Relaxed surfaces of MgZn2As2 (P-3m1)

Miller indices refer to the conventional cell with roughly a = 4.0 Å, c = 6.3 Å. A slab's termination, or an adsorbate's site, needn't be the most stable one. Unless it was free, the lattice is the bulk crystal's, which may come from another functional.

A (10-11) slab (10 As, 5 Mg and 10 Zn atoms), relaxed in r2SCAN+rVV10:
25
Lattice="4.006 0 0 2.003 7.4048 0 0 0 28.3816" pbc="T T F"
Zn 2.001 1.478 7.377
As 4.004 0.133 7.533
As 2.002 3.789 8.056
Mg 4.005 5.653 8.131
Zn 4.005 2.545 8.936
Zn 2.001 7.388 10.059
As 4.004 6.048 10.791
Mg 2.002 4.099 10.927
As 4.006 2.2 11.381
Zn 2.003 0.882 12.023
Zn 4.005 5.767 13.273
As 2.002 4.437 13.878
Mg 4.006 2.528 14.191
As 2.004 0.62 14.504
Zn 2.004 6.695 15.109
Zn 2.003 4.175 16.359
As 4.006 2.857 17
Mg 2.004 0.958 17.455
As 2.005 6.414 17.59
Zn 4.008 5.073 18.323
Zn 4.007 2.512 19.446
As 2.004 1.268 20.326
Mg 2.004 6.808 20.251
As 4.008 4.924 20.849
Zn 2.005 3.579 21.004

A (20-21) slab (28 As, 14 Mg and 28 Zn atoms), relaxed in r2SCAN+rVV10:
70
Lattice="8.012 0 0 2.003 13.5357 0 0 0 26.057" pbc="T T F"
Zn 4.097 9.259 7.576
Zn 7.919 9.273 7.578
As 3.996 11.633 7.612
As 8.025 11.647 7.62
Mg 2.009 13.141 7.588
As 6.014 7.859 7.834
As 1.998 7.982 7.902
Zn 2.005 10.521 8.769
Zn 6.006 11.962 8.84
Mg 4.011 6.36 8.883
Mg 8.004 6.357 8.893
Zn 2.066 2.159 9.235
Zn 5.947 2.132 9.279
As 2.002 4.521 9.31
As 6.005 4.493 9.344
As 3.994 0.851 9.682
As 8.023 0.978 9.769
Zn 6.009 8.458 10.257
Zn 2.004 8.282 10.402
Zn 8.026 3.685 10.539
Mg 3.832 12.488 10.464
Mg 8.19 12.491 10.459
Zn 3.988 3.77 10.568
As 6.012 10.799 11.132
As 2.003 10.722 11.281
As 4.032 7.243 11.442
As 7.988 7.239 11.445
Zn 3.993 1.217 12.129
Mg 6.013 5.466 12.114
Zn 4.054 9.661 12.13
Zn 7.966 9.657 12.126
Mg 2 5.533 12.249
Zn 8.028 1.21 12.311
As 3.985 3.645 12.997
As 8.029 3.646 12.995
As 2.024 0.011 13.06
As 5.992 0.01 13.062
Zn 5.993 2.446 13.746
Mg 6.012 11.658 13.808
Zn 2.016 2.438 13.928
Zn 3.958 7.531 13.927
Zn 8.058 7.534 13.931
Mg 1.999 11.726 13.943
As 3.98 9.948 14.615
As 8.036 9.952 14.612
As 6.009 6.469 14.776
As 2 6.393 14.925
Zn 4.024 13.421 15.489
Zn 7.998 13.506 15.518
Mg 4.18 4.703 15.593
Mg 7.834 4.7 15.598
Zn 6.008 8.91 15.655
Zn 2.003 8.734 15.8
As 5.998 2.678 16.288
As 2.015 2.804 16.375
As 2.007 12.699 16.713
As 6.01 12.671 16.747
Zn 3.943 1.497 16.822
Zn 8.074 1.524 16.778
Zn 2.006 5.229 17.217
Mg 4.001 10.831 17.174
Mg 8.02 10.835 17.164
Zn 6.007 6.67 17.288
As 6.014 9.21 18.155
As 1.998 9.332 18.223
As 7.999 5.544 18.437
As 4.017 5.559 18.445
Mg 6.003 4.05 18.469
Zn 3.915 7.933 18.481
Zn 8.105 7.918 18.479

A (0001) slab (4 As, 2 Mg and 4 Zn atoms), relaxed in r2SCAN+rVV10:
10
Lattice="4.006 0 0 -2.003 3.4693 0 0 0 25.7386" pbc="T T F"
Zn 2.003 1.156 7.321
As 0 2.313 7.777
Mg 0 0 9.533
As 2.003 1.156 11.123
Zn 0 2.313 12.033
Zn 2.003 1.156 13.706
As 0 2.313 14.615
Mg 0 0 16.206
As 2.003 1.156 17.962
Zn 0 2.313 18.418

A (01-11) slab (10 As, 5 Mg and 10 Zn atoms), relaxed in r2SCAN+rVV10:
25
Lattice="4.006 0 0 -2.003 7.4048 0 0 0 29.2283" pbc="T T F"
As 2.003 5.495 6.794
Zn 0 5.441 8.068
Zn 2.003 3.614 8.395
Mg 2.003 7.388 8.731
As 0 2.554 9.395
As 0 6.601 10.341
Zn 0 4.216 11.286
Mg 2.003 1.69 11.37
Zn 2.003 6.33 11.766
As 2.003 4.038 12.785
As 0 0.85 13.317
Zn 2.003 5.935 14.49
Mg 0 3.251 14.614
Zn 2.003 0.567 14.738
As 0 5.652 15.911
As 2.003 2.464 16.443
Zn 2.003 0.172 17.462
Zn 0 2.286 17.942
Mg 2.003 4.812 17.859
As 2.003 7.306 18.887
As 0 3.948 19.833
Mg 0 6.519 20.497
Zn 2.003 2.888 20.834
Zn 0 1.061 21.16
As 2.003 1.006 22.434

A (10-11) slab (14 As, 7 Mg and 14 Zn atoms), relaxed in r2SCAN+rVV10 with the first 11 atoms held:
35
Lattice="4.006 0 0 2.003 7.4048 0 0 0 34.5115" pbc="T T F"
Mg 4.006 2.528 14.191
As 2.003 0.631 14.493
Zn 2.003 6.695 15.092
Zn 2.003 4.141 16.355
As 4.006 2.801 16.953
Mg 2.003 0.903 17.256
As 2.003 6.41 17.558
Zn 4.006 5.07 18.157
Zn 4.006 2.515 19.42
As 2.003 1.175 20.018
Mg 2.003 6.682 20.321
Zn 2.001 1.485 7.376
As 4.004 0.137 7.524
As 2.002 3.794 8.059
Mg 4.005 5.657 8.124
Zn 4.005 2.551 8.934
Zn 2.001 7.392 10.05
As 4.004 6.055 10.788
Mg 2.002 4.106 10.94
As 4.007 2.203 11.378
Zn 2.004 0.888 12.006
Zn 4.004 5.766 13.269
As 2.001 4.438 13.862
As 4.008 4.772 20.649
Zn 2.005 3.445 21.243
Zn 2.002 0.918 22.506
As 2.002 7.008 23.134
Mg 4.007 5.105 23.572
As 2.005 3.156 23.724
Zn 4.008 1.819 24.462
Zn 2.004 6.659 25.577
Mg 2.004 3.553 26.387
As 4.007 5.417 26.453
As 4.008 1.669 26.987
Zn 2.005 0.321 27.136
